Relaxed structures from a DFT study of MoI2 (Cmce)

They can include metastable forms and reference structures, such as a clean host or a free molecule. Learned potentials proposed many of the starting structures, and made any amorphous part.

A crystal (MoI2), relaxed in rev-vdW-DF2:
{"group": "Cmce", "cell": {"a": 15.96, "b": 12.647, "c": 12.641}, "sites": [["I", "8d", 0.2047, 0, 0.5], ["I", "8f", 0, 0.1514, 0.6513], ["I", "16g", 0.1231, 0.0729, 0.209], ["I", "16g", 0.1236, 0.2087, 0.9272], ["Mo", "8d", 0.1179, 0, 0], ["Mo", "8f", 0, 0.0652, 0.8656], ["Mo", "8f", 0, 0.1344, 0.0651]]}
